Relaxed surfaces of RhNi7As7SSe8 (P1)

Miller indices refer to the conventional cell with roughly a = 5.8 Å, b = 8.2 Å, c = 8.2 Å, alpha = 90.0°, beta = 90.0°, gamma = 90.0°. A slab's termination, or an adsorbate's site, needn't be the most stable one. Unless it was free, the lattice is the bulk crystal's, which may come from another functional.

A (01-1) slab (14 As, 14 Ni, 2 Rh, 2 S and 16 Se atoms), relaxed in RPBE with the first 24 atoms held:
48
Lattice="5.9332 0 0 -0.0216 11.8784 0 0 0 24.7156" pbc="T T F"
Se 0.973 0.748 5.876
Se 0.947 6.689 5.869
As 4.029 8.057 5.949
As 4.052 2.093 5.965
Ni 3.142 0.064 6.778
Ni 0.184 2.903 6.789
Ni 3.155 5.998 6.759
Ni 0.155 8.845 6.781
Se 2.437 9.611 7.14
Se 2.458 3.659 7.157
As 5.385 5.251 7.227
As 5.351 11.178 7.215
Se 2.299 0.671 8.946
As 5.23 2.278 8.898
Se 2.325 6.659 8.884
As 5.209 8.14 8.896
Ni 3.021 2.967 9.641
Ni 0.027 5.93 9.606
Rh 5.878 11.866 9.611
Ni 3.051 8.949 9.664
Se 0.761 3.68 10.339
As 3.76 5.208 10.347
S 3.675 11.179 10.317
Se 0.714 9.551 10.352
As 3.756 2.245 11.87
Se 0.759 6.653 11.888
As 3.753 8.166 11.878
Se 0.736 0.692 11.971
Ni 3.031 11.858 12.465
Ni 0.026 2.972 12.617
Ni 3.029 5.938 12.573
Ni 0.006 8.908 12.628
Se 2.3 9.622 13.246
Se 2.309 3.685 13.259
As 5.245 5.194 13.285
As 5.162 11.101 13.328
As 5.348 2.245 14.984
As 5.34 8.253 14.967
Se 2.448 0.751 15.141
Se 2.402 6.619 15.056
Ni 3.109 8.989 15.433
Ni 0.138 11.826 15.432
Ni 3.129 3.085 15.485
Rh 0.047 5.863 15.49
S 3.87 5.113 16.19
Se 0.938 9.657 16.324
As 4.012 11.039 16.252
Se 0.898 3.63 16.374

A (01-1) slab (14 As, 14 Ni, 2 Rh, 2 S and 16 Se atoms), relaxed in RPBE with the first 24 atoms held:
48
Lattice="5.9332 0 0 -0.0216 11.8784 0 0 0 24.7156" pbc="T T F"
Se 0.917 3.611 5.825
Se 0.955 9.628 5.863
As 4.043 11.021 5.946
S 3.894 5.089 6.018
Ni 3.157 3.059 6.714
Rh 0.063 5.843 6.726
Ni 3.136 8.966 6.748
Ni 0.17 11.805 6.768
Se 2.483 0.721 7.104
Se 2.419 6.599 7.146
As 5.374 2.23 7.221
As 5.362 8.235 7.244
Se 2.324 3.665 8.908
As 5.243 5.187 8.938
Se 2.316 9.586 8.911
As 5.225 11.125 8.871
Ni 0.033 2.971 9.6
Ni 3.034 5.929 9.631
Ni 0.024 8.896 9.592
Ni 3.056 11.861 9.692
Se 0.747 0.709 10.275
Se 0.77 6.636 10.337
As 3.769 8.156 10.347
As 3.774 2.244 10.352
Se 0.758 3.671 11.895
As 3.757 5.207 11.864
Se 0.723 9.55 11.878
S 3.683 11.168 11.908
Ni 3.042 8.955 12.538
Ni 3.012 2.964 12.563
Ni 0.033 5.932 12.605
Rh 5.895 11.867 12.62
Se 2.331 6.695 13.248
Se 2.316 0.662 13.252
As 5.205 2.25 13.315
As 5.2 8.125 13.316
Se 2.454 3.669 15.034
As 5.384 5.252 14.966
As 5.358 11.181 15.01
Se 2.435 9.618 15.083
Ni 3.145 0.071 15.435
Ni 0.181 2.91 15.414
Ni 3.149 6.009 15.405
Ni 0.155 8.849 15.428
As 4.051 2.109 16.235
As 4.028 8.049 16.243
Se 0.981 0.761 16.337
Se 0.955 6.69 16.311

A (01-1) slab with H added as an adsorbate (28 As, 1 H, 28 Ni, 4 Rh, 4 S and 32 Se atoms), relaxed in RPBE with the first 48 atoms held:
97
Lattice="11.8664 0 0 -0.0216 11.8784 0 0 0 24.7156" pbc="T T F"
Se 0.917 3.611 5.825
Se 6.851 3.611 5.825
Se 0.955 9.628 5.863
Se 6.888 9.628 5.863
As 4.043 11.021 5.946
As 9.977 11.021 5.946
S 3.894 5.089 6.018
S 9.827 5.089 6.018
Ni 3.157 3.059 6.714
Ni 9.091 3.059 6.714
Rh 0.063 5.843 6.726
Rh 5.996 5.843 6.726
Ni 3.136 8.966 6.748
Ni 9.069 8.966 6.748
Ni 0.17 11.805 6.768
Ni 6.104 11.805 6.768
Se 2.483 0.721 7.104
Se 8.416 0.721 7.104
Se 2.419 6.599 7.146
Se 8.353 6.599 7.146
As 5.374 2.23 7.221
As 11.308 2.23 7.221
As 5.362 8.235 7.244
As 11.295 8.235 7.244
Se 2.324 3.665 8.908
Se 8.258 3.665 8.908
As 5.243 5.187 8.938
As 11.176 5.187 8.938
Se 2.316 9.586 8.911
Se 8.249 9.586 8.911
As 5.225 11.125 8.871
As 11.158 11.125 8.871
Ni 0.033 2.971 9.6
Ni 5.966 2.971 9.6
Ni 3.034 5.929 9.631
Ni 8.967 5.929 9.631
Ni 0.024 8.896 9.592
Ni 5.957 8.896 9.592
Ni 3.056 11.861 9.692
Ni 8.989 11.861 9.692
Se 0.747 0.709 10.275
Se 6.681 0.709 10.275
Se 0.77 6.636 10.337
Se 6.704 6.636 10.337
As 3.769 8.156 10.347
As 9.703 8.156 10.347
As 3.774 2.244 10.352
As 9.707 2.244 10.352
Se 0.752 3.674 11.898
Se 6.684 3.673 11.892
As 3.75 5.213 11.867
As 9.686 5.207 11.866
Se 0.717 9.55 11.884
Se 6.658 9.565 11.853
S 3.681 11.177 11.91
S 9.613 11.172 11.913
Ni 3.056 8.939 12.543
Ni 8.966 8.954 12.533
Ni 3.009 2.968 12.562
Ni 8.938 2.968 12.56
Ni 0.024 5.936 12.608
Ni 5.955 5.938 12.595
Rh 5.89 11.873 12.624
Rh 11.82 11.868 12.622
Se 8.256 6.694 13.249
Se 2.309 0.664 13.252
Se 8.242 0.669 13.253
As 5.199 2.258 13.316
As 11.131 2.255 13.314
Se 2.322 6.688 13.253
As 5.228 8.142 13.263
As 11.123 8.129 13.317
Se 8.365 3.675 15.038
As 5.355 5.236 14.972
As 11.288 5.253 14.972
As 5.346 11.201 15.025
As 11.263 11.197 15.014
Se 2.439 3.677 15.056
Se 8.333 9.618 15.081
Se 2.37 9.665 15.108
Ni 9.05 0.083 15.442
Ni 0.154 2.921 15.425
Ni 6.094 2.916 15.422
Ni 9.055 6.015 15.413
Ni 0.117 8.852 15.443
Ni 3.126 0.092 15.454
Ni 3.108 5.98 15.453
Ni 6.083 8.871 15.475
As 9.959 2.116 16.244
As 3.966 8.08 16.16
Se 0.955 0.779 16.346
As 4.036 2.12 16.266
Se 0.92 6.673 16.339
Se 6.855 6.699 16.327
As 9.925 8.05 16.254
Se 6.895 0.775 16.355
H 3.652 8.398 17.637

A (01-1) slab with H added as an adsorbate (28 As, 1 H, 28 Ni, 4 Rh, 4 S and 32 Se atoms), relaxed in RPBE with the first 48 atoms held:
97
Lattice="11.8664 0 0 -0.0216 11.8784 0 0 0 24.7156" pbc="T T F"
Se 0.917 3.611 5.825
Se 6.851 3.611 5.825
Se 0.955 9.628 5.863
Se 6.888 9.628 5.863
As 4.043 11.021 5.946
As 9.977 11.021 5.946
S 3.894 5.089 6.018
S 9.827 5.089 6.018
Ni 3.157 3.059 6.714
Ni 9.091 3.059 6.714
Rh 0.063 5.843 6.726
Rh 5.996 5.843 6.726
Ni 3.136 8.966 6.748
Ni 9.069 8.966 6.748
Ni 0.17 11.805 6.768
Ni 6.104 11.805 6.768
Se 2.483 0.721 7.104
Se 8.416 0.721 7.104
Se 2.419 6.599 7.146
Se 8.353 6.599 7.146
As 5.374 2.23 7.221
As 11.308 2.23 7.221
As 5.362 8.235 7.244
As 11.295 8.235 7.244
Se 2.324 3.665 8.908
Se 8.258 3.665 8.908
As 5.243 5.187 8.938
As 11.176 5.187 8.938
Se 2.316 9.586 8.911
Se 8.249 9.586 8.911
As 5.225 11.125 8.871
As 11.158 11.125 8.871
Ni 0.033 2.971 9.6
Ni 5.966 2.971 9.6
Ni 3.034 5.929 9.631
Ni 8.967 5.929 9.631
Ni 0.024 8.896 9.592
Ni 5.957 8.896 9.592
Ni 3.056 11.861 9.692
Ni 8.989 11.861 9.692
Se 0.747 0.709 10.275
Se 6.681 0.709 10.275
Se 0.77 6.636 10.337
Se 6.704 6.636 10.337
As 3.769 8.156 10.347
As 9.703 8.156 10.347
As 3.774 2.244 10.352
As 9.707 2.244 10.352
Se 0.755 3.669 11.895
Se 6.695 3.665 11.894
As 3.771 5.196 11.861
As 9.701 5.204 11.861
Se 0.721 9.547 11.88
Se 6.657 9.548 11.874
S 3.683 11.163 11.896
S 9.614 11.168 11.907
Ni 8.975 8.953 12.536
Ni 3.011 2.959 12.562
Ni 8.946 2.963 12.564
Ni 0.038 5.921 12.631
Ni 5.978 5.929 12.594
Ni 3.06 8.956 12.562
Rh 5.892 11.862 12.616
Rh 11.824 11.864 12.616
Se 2.313 0.661 13.244
Se 8.247 0.66 13.249
Se 8.271 6.692 13.248
As 5.204 2.244 13.311
As 11.137 2.248 13.313
Se 2.362 6.669 13.265
As 5.21 8.126 13.311
As 11.133 8.124 13.315
As 5.41 5.241 14.936
Se 2.444 3.644 15.007
Se 8.383 3.664 15.032
As 11.308 5.249 14.973
Se 2.426 9.623 15.043
As 5.351 11.176 15.005
As 11.283 11.18 15.003
Se 8.364 9.614 15.079
Ni 3.139 0.07 15.428
Ni 9.071 0.067 15.432
Ni 0.175 2.899 15.415
Ni 6.107 2.902 15.41
Ni 9.075 6.007 15.409
Ni 6.08 8.839 15.426
Ni 0.141 8.852 15.425
Ni 3.166 6.016 15.457
As 4.036 2.11 16.235
As 9.977 2.099 16.238
Se 0.976 0.753 16.337
Se 6.905 0.755 16.336
Se 0.916 6.701 16.333
Se 6.877 6.679 16.317
As 4.009 8.128 16.286
As 9.952 8.051 16.252
H 3.627 5.668 16.807

A (01-1) slab with H added as an adsorbate (28 As, 1 H, 28 Ni, 4 Rh, 4 S and 32 Se atoms), relaxed in RPBE with the first 48 atoms held:
97
Lattice="11.8664 0 0 -0.0216 11.8784 0 0 0 24.7156" pbc="T T F"
Se 0.973 0.748 5.876
Se 6.906 0.748 5.876
Se 0.947 6.689 5.869
Se 6.88 6.689 5.869
As 4.029 8.057 5.949
As 9.962 8.057 5.949
As 4.052 2.093 5.965
As 9.986 2.093 5.965
Ni 3.142 0.064 6.778
Ni 9.075 0.064 6.778
Ni 0.184 2.903 6.789
Ni 6.117 2.903 6.789
Ni 3.155 5.998 6.759
Ni 9.089 5.998 6.759
Ni 0.155 8.845 6.781
Ni 6.088 8.845 6.781
Se 2.437 9.611 7.14
Se 8.37 9.611 7.14
Se 2.458 3.659 7.157
Se 8.392 3.659 7.157
As 5.385 5.251 7.227
As 11.318 5.251 7.227
As 5.351 11.178 7.215
As 11.284 11.178 7.215
Se 2.299 0.671 8.946
Se 8.232 0.671 8.946
As 5.23 2.278 8.898
As 11.163 2.278 8.898
Se 2.325 6.659 8.884
Se 8.259 6.659 8.884
As 5.209 8.14 8.896
As 11.142 8.14 8.896
Ni 3.021 2.967 9.641
Ni 8.954 2.967 9.641
Ni 0.027 5.93 9.606
Ni 5.96 5.93 9.606
Rh 5.878 11.866 9.611
Rh 11.812 11.866 9.611
Ni 3.051 8.949 9.664
Ni 8.984 8.949 9.664
Se 0.761 3.68 10.339
Se 6.694 3.68 10.339
As 3.76 5.208 10.347
As 9.694 5.208 10.347
S 3.675 11.179 10.317
S 9.608 11.179 10.317
Se 0.714 9.551 10.352
Se 6.647 9.551 10.352
As 3.739 2.236 11.866
As 9.678 2.25 11.876
Se 6.669 6.643 11.878
Se 0.768 6.651 11.901
As 3.752 8.171 11.889
As 9.68 8.167 11.881
Se 0.726 0.695 11.971
Se 6.651 0.698 11.975
Ni 3.02 11.856 12.468
Ni 8.954 11.867 12.466
Ni 0.017 2.974 12.621
Ni 5.935 2.97 12.592
Ni 3.038 5.922 12.558
Ni 8.95 5.946 12.576
Ni 0.003 8.908 12.633
Ni 5.932 8.904 12.643
Se 8.224 9.623 13.247
Se 2.303 3.685 13.264
Se 8.225 3.696 13.261
As 5.24 5.183 13.255
As 11.171 5.197 13.29
Se 2.291 9.62 13.256
As 5.146 11.098 13.339
As 11.086 11.105 13.33
As 5.335 2.27 14.98
As 11.267 2.257 14.984
As 5.334 8.267 15.032
As 11.261 8.266 14.973
Se 2.437 0.764 15.142
Se 8.369 0.774 15.141
Se 2.407 6.62 15.068
Se 8.319 6.635 15.052
Ni 9.029 9.007 15.437
Ni 0.126 11.839 15.433
Ni 6.058 11.852 15.428
Ni 3.113 3.104 15.495
Ni 9.046 3.106 15.486
Rh 0.033 5.875 15.494
Ni 3.1 9.009 15.451
Rh 5.967 5.905 15.607
S 9.785 5.137 16.185
S 3.82 5.143 16.252
Se 0.923 9.673 16.33
Se 6.868 9.714 16.329
As 4.002 11.056 16.261
As 9.933 11.058 16.255
Se 0.885 3.637 16.376
Se 6.804 3.637 16.386
H 6.258 6.451 17.067

A (01-1) slab with S added as an adsorbate (28 As, 28 Ni, 4 Rh, 5 S and 32 Se atoms), relaxed in RPBE with the first 48 atoms held:
97
Lattice="11.8664 0 0 -0.0216 11.8784 0 0 0 24.7156" pbc="T T F"
Se 0.973 0.748 5.876
Se 6.906 0.748 5.876
Se 0.947 6.689 5.869
Se 6.88 6.689 5.869
As 4.029 8.057 5.949
As 9.962 8.057 5.949
As 4.052 2.093 5.965
As 9.986 2.093 5.965
Ni 3.142 0.064 6.778
Ni 9.075 0.064 6.778
Ni 0.184 2.903 6.789
Ni 6.117 2.903 6.789
Ni 3.155 5.998 6.759
Ni 9.089 5.998 6.759
Ni 0.155 8.845 6.781
Ni 6.088 8.845 6.781
Se 2.437 9.611 7.14
Se 8.37 9.611 7.14
Se 2.458 3.659 7.157
Se 8.392 3.659 7.157
As 5.385 5.251 7.227
As 11.318 5.251 7.227
As 5.351 11.178 7.215
As 11.284 11.178 7.215
Se 2.299 0.671 8.946
Se 8.232 0.671 8.946
As 5.23 2.278 8.898
As 11.163 2.278 8.898
Se 2.325 6.659 8.884
Se 8.259 6.659 8.884
As 5.209 8.14 8.896
As 11.142 8.14 8.896
Ni 3.021 2.967 9.641
Ni 8.954 2.967 9.641
Ni 0.027 5.93 9.606
Ni 5.96 5.93 9.606
Rh 5.878 11.866 9.611
Rh 11.812 11.866 9.611
Ni 3.051 8.949 9.664
Ni 8.984 8.949 9.664
Se 0.761 3.68 10.339
Se 6.694 3.68 10.339
As 3.76 5.208 10.347
As 9.694 5.208 10.347
S 3.675 11.179 10.317
S 9.608 11.179 10.317
Se 0.714 9.551 10.352
Se 6.647 9.551 10.352
As 3.759 2.236 11.858
As 9.693 2.248 11.863
Se 0.755 6.648 11.881
Se 6.691 6.661 11.88
As 3.748 8.168 11.893
As 9.686 8.163 11.869
Se 0.752 0.682 11.992
Se 6.658 0.69 11.959
Ni 3.059 11.842 12.496
Ni 8.966 11.87 12.472
Ni 0.029 2.964 12.611
Ni 5.961 2.985 12.604
Ni 3.018 5.928 12.561
Ni 8.958 5.942 12.562
Ni 0.003 8.896 12.634
Ni 5.933 8.914 12.622
Se 2.306 3.676 13.238
Se 8.246 3.695 13.248
Se 8.218 9.623 13.238
As 5.237 5.206 13.275
As 11.169 5.18 13.269
Se 2.309 9.591 13.313
As 11.104 11.092 13.334
As 5.18 11.122 13.371
As 5.361 2.296 14.945
As 11.213 8.222 14.928
As 5.287 8.257 14.933
As 11.291 2.244 14.988
Se 2.373 6.562 15.02
Se 8.419 0.774 15.067
Se 8.305 6.631 15.059
Se 2.477 0.754 15.167
Ni 6.133 0.043 15.448
Ni 8.99 8.999 15.413
Ni 0.15 11.804 15.45
Ni 3.12 3.089 15.469
Ni 9.07 3.098 15.469
Rh 0.021 5.839 15.469
Rh 5.963 5.879 15.477
Ni 3.001 8.875 15.482
S 3.849 5.095 16.179
S 9.782 5.114 16.187
As 9.923 11.052 16.222
Se 0.845 9.584 16.316
Se 6.835 9.714 16.283
Se 0.898 3.63 16.378
Se 6.831 3.654 16.361
As 4.177 11.825 16.8
S 3.709 9.737 17.395

A (01-1) slab with S added as an adsorbate (28 As, 28 Ni, 4 Rh, 5 S and 32 Se atoms), relaxed in RPBE with the first 48 atoms held:
97
Lattice="11.8664 0 0 -0.0216 11.8784 0 0 0 24.7156" pbc="T T F"
Se 0.917 3.611 5.825
Se 6.851 3.611 5.825
Se 0.955 9.628 5.863
Se 6.888 9.628 5.863
As 4.043 11.021 5.946
As 9.977 11.021 5.946
S 3.894 5.089 6.018
S 9.827 5.089 6.018
Ni 3.157 3.059 6.714
Ni 9.091 3.059 6.714
Rh 0.063 5.843 6.726
Rh 5.996 5.843 6.726
Ni 3.136 8.966 6.748
Ni 9.069 8.966 6.748
Ni 0.17 11.805 6.768
Ni 6.104 11.805 6.768
Se 2.483 0.721 7.104
Se 8.416 0.721 7.104
Se 2.419 6.599 7.146
Se 8.353 6.599 7.146
As 5.374 2.23 7.221
As 11.308 2.23 7.221
As 5.362 8.235 7.244
As 11.295 8.235 7.244
Se 2.324 3.665 8.908
Se 8.258 3.665 8.908
As 5.243 5.187 8.938
As 11.176 5.187 8.938
Se 2.316 9.586 8.911
Se 8.249 9.586 8.911
As 5.225 11.125 8.871
As 11.158 11.125 8.871
Ni 0.033 2.971 9.6
Ni 5.966 2.971 9.6
Ni 3.034 5.929 9.631
Ni 8.967 5.929 9.631
Ni 0.024 8.896 9.592
Ni 5.957 8.896 9.592
Ni 3.056 11.861 9.692
Ni 8.989 11.861 9.692
Se 0.747 0.709 10.275
Se 6.681 0.709 10.275
Se 0.77 6.636 10.337
Se 6.704 6.636 10.337
As 3.769 8.156 10.347
As 9.703 8.156 10.347
As 3.774 2.244 10.352
As 9.707 2.244 10.352
Se 0.764 3.685 11.885
Se 6.7 3.664 11.898
As 3.756 5.2 11.863
As 9.691 5.211 11.865
Se 6.653 9.543 11.882
Se 0.716 9.554 11.876
S 3.69 11.161 11.897
S 9.606 11.168 11.924
Ni 8.969 8.949 12.538
Ni 3.043 8.952 12.539
Ni 3.002 2.96 12.567
Ni 8.968 2.961 12.596
Ni 0.028 5.945 12.599
Ni 5.962 5.924 12.606
Rh 5.894 11.859 12.618
Rh 11.825 11.859 12.621
Se 2.316 0.654 13.244
Se 2.331 6.687 13.248
Se 8.255 6.693 13.247
Se 8.251 0.649 13.267
As 5.201 2.242 13.309
As 11.199 2.274 13.32
As 5.197 8.118 13.319
As 11.121 8.124 13.311
As 11.292 5.294 14.945
Se 2.415 3.661 15.045
Se 8.302 3.724 15.008
As 5.351 5.253 14.974
As 11.287 11.115 14.985
As 5.335 11.16 14.995
Se 2.424 9.596 15.065
Se 8.357 9.593 15.118
Ni 3.121 0.045 15.42
Ni 6.076 2.889 15.419
Ni 3.122 6.002 15.415
Ni 9.055 6.024 15.418
Ni 0.144 8.823 15.424
Ni 6.064 8.841 15.443
Ni 0.105 2.949 15.504
Ni 9.01 11.876 15.503
As 9.868 2.106 16.122
As 4.006 2.094 16.237
Se 0.98 0.679 16.301
Se 0.937 6.683 16.329
Se 6.858 6.693 16.329
As 4.003 8.039 16.253
As 9.959 8.034 16.285
Se 6.855 0.711 16.37
S 10.944 3.176 17.659

A (01-1) slab with S added as an adsorbate (28 As, 28 Ni, 4 Rh, 5 S and 32 Se atoms), relaxed in RPBE with the first 48 atoms held:
97
Lattice="11.8664 0 0 -0.0216 11.8784 0 0 0 24.7156" pbc="T T F"
Se 0.917 3.611 5.825
Se 6.851 3.611 5.825
Se 0.955 9.628 5.863
Se 6.888 9.628 5.863
As 4.043 11.021 5.946
As 9.977 11.021 5.946
S 3.894 5.089 6.018
S 9.827 5.089 6.018
Ni 3.157 3.059 6.714
Ni 9.091 3.059 6.714
Rh 0.063 5.843 6.726
Rh 5.996 5.843 6.726
Ni 3.136 8.966 6.748
Ni 9.069 8.966 6.748
Ni 0.17 11.805 6.768
Ni 6.104 11.805 6.768
Se 2.483 0.721 7.104
Se 8.416 0.721 7.104
Se 2.419 6.599 7.146
Se 8.353 6.599 7.146
As 5.374 2.23 7.221
As 11.308 2.23 7.221
As 5.362 8.235 7.244
As 11.295 8.235 7.244
Se 2.324 3.665 8.908
Se 8.258 3.665 8.908
As 5.243 5.187 8.938
As 11.176 5.187 8.938
Se 2.316 9.586 8.911
Se 8.249 9.586 8.911
As 5.225 11.125 8.871
As 11.158 11.125 8.871
Ni 0.033 2.971 9.6
Ni 5.966 2.971 9.6
Ni 3.034 5.929 9.631
Ni 8.967 5.929 9.631
Ni 0.024 8.896 9.592
Ni 5.957 8.896 9.592
Ni 3.056 11.861 9.692
Ni 8.989 11.861 9.692
Se 0.747 0.709 10.275
Se 6.681 0.709 10.275
Se 0.77 6.636 10.337
Se 6.704 6.636 10.337
As 3.769 8.156 10.347
As 9.703 8.156 10.347
As 3.774 2.244 10.352
As 9.707 2.244 10.352
Se 0.76 3.672 11.89
Se 6.7 3.681 11.875
As 3.757 5.21 11.86
As 9.691 5.206 11.862
Se 0.721 9.549 11.878
Se 6.652 9.553 11.876
S 3.677 11.171 11.915
S 9.62 11.168 11.903
Ni 3.038 8.951 12.532
Ni 8.974 8.955 12.536
Ni 3.029 2.962 12.603
Ni 8.946 2.963 12.561
Ni 0.028 5.93 12.6
Ni 5.964 5.936 12.602
Rh 5.897 11.87 12.627
Rh 11.832 11.866 12.616
Se 2.325 6.698 13.24
Se 8.264 6.695 13.247
Se 2.324 0.65 13.262
Se 8.256 0.659 13.252
As 11.141 2.247 13.306
As 5.241 2.269 13.287
As 5.193 8.124 13.313
As 11.13 8.124 13.316
As 5.376 5.255 14.948
Se 2.406 3.706 14.996
Se 8.383 3.665 15.033
As 11.307 5.26 14.96
As 5.356 11.144 15.006
As 11.286 11.177 15.003
Se 2.434 9.602 15.094
Se 8.365 9.612 15.081
Ni 9.072 0.066 15.433
Ni 0.17 2.906 15.401
Ni 6.116 2.9 15.419
Ni 3.135 6.015 15.391
Ni 9.073 6.011 15.404
Ni 0.146 8.847 15.436
Ni 6.089 8.839 15.424
Ni 3.119 0.015 15.475
As 4.015 2.089 16.239
As 9.976 2.103 16.234
As 9.953 8.046 16.249
Se 0.955 0.735 16.349
Se 6.925 0.747 16.321
Se 0.947 6.696 16.309
Se 6.875 6.682 16.31
As 4.033 8.035 16.257
S 4.02 2.563 18.279

A (01-1) slab (28 As, 28 Ni, 4 Rh, 4 S and 32 Se atoms), relaxed in RPBE with the first 48 atoms held:
96
Lattice="11.8664 0 0 -0.0216 11.8784 0 0 0 24.7156" pbc="T T F"
Se 0.973 0.748 5.876
Se 6.906 0.748 5.876
Se 0.947 6.689 5.869
Se 6.88 6.689 5.869
As 4.029 8.057 5.949
As 9.962 8.057 5.949
As 4.052 2.093 5.965
As 9.986 2.093 5.965
Ni 3.142 0.064 6.778
Ni 9.075 0.064 6.778
Ni 0.184 2.903 6.789
Ni 6.117 2.903 6.789
Ni 3.155 5.998 6.759
Ni 9.089 5.998 6.759
Ni 0.155 8.845 6.781
Ni 6.088 8.845 6.781
Se 2.437 9.611 7.14
Se 8.37 9.611 7.14
Se 2.458 3.659 7.157
Se 8.392 3.659 7.157
As 5.385 5.251 7.227
As 11.318 5.251 7.227
As 5.351 11.178 7.215
As 11.284 11.178 7.215
Se 2.299 0.671 8.946
Se 8.232 0.671 8.946
As 5.23 2.278 8.898
As 11.163 2.278 8.898
Se 2.325 6.659 8.884
Se 8.259 6.659 8.884
As 5.209 8.14 8.896
As 11.142 8.14 8.896
Ni 3.021 2.967 9.641
Ni 8.954 2.967 9.641
Ni 0.027 5.93 9.606
Ni 5.96 5.93 9.606
Rh 5.878 11.866 9.611
Rh 11.812 11.866 9.611
Ni 3.051 8.949 9.664
Ni 8.984 8.949 9.664
Se 0.761 3.68 10.339
Se 6.694 3.68 10.339
As 3.76 5.208 10.347
As 9.694 5.208 10.347
S 3.675 11.179 10.317
S 9.608 11.179 10.317
Se 0.714 9.551 10.352
Se 6.647 9.551 10.352
As 3.755 2.246 11.871
As 9.689 2.246 11.871
Se 0.758 6.654 11.888
Se 6.692 6.654 11.888
As 3.752 8.166 11.878
As 9.686 8.166 11.878
Se 0.735 0.693 11.971
Se 6.669 0.693 11.972
Ni 3.03 11.859 12.465
Ni 8.964 11.859 12.464
Ni 0.026 2.973 12.617
Ni 5.959 2.973 12.617
Ni 3.028 5.939 12.572
Ni 8.962 5.939 12.572
Ni 0.005 8.909 12.628
Ni 5.939 8.909 12.628
Se 2.3 9.624 13.246
Se 8.233 9.624 13.246
Se 2.309 3.686 13.26
Se 8.242 3.686 13.26
As 5.244 5.195 13.286
As 11.177 5.195 13.286
As 5.162 11.103 13.328
As 11.095 11.103 13.328
As 5.346 2.248 14.985
As 11.279 2.248 14.985
As 5.338 8.255 14.969
As 11.271 8.256 14.969
Se 2.446 0.753 15.139
Se 8.379 0.754 15.142
Se 2.401 6.622 15.057
Se 8.334 6.622 15.058
Ni 3.109 8.994 15.434
Ni 9.04 8.993 15.434
Ni 0.135 11.828 15.433
Ni 6.068 11.829 15.434
Ni 3.128 3.088 15.486
Ni 9.06 3.087 15.487
Rh 0.045 5.866 15.492
Rh 5.978 5.865 15.492
S 3.867 5.116 16.19
S 9.801 5.116 16.191
Se 0.937 9.66 16.323
Se 6.868 9.66 16.325
As 4.011 11.042 16.255
As 9.943 11.041 16.255
Se 0.896 3.633 16.374
Se 6.829 3.633 16.377
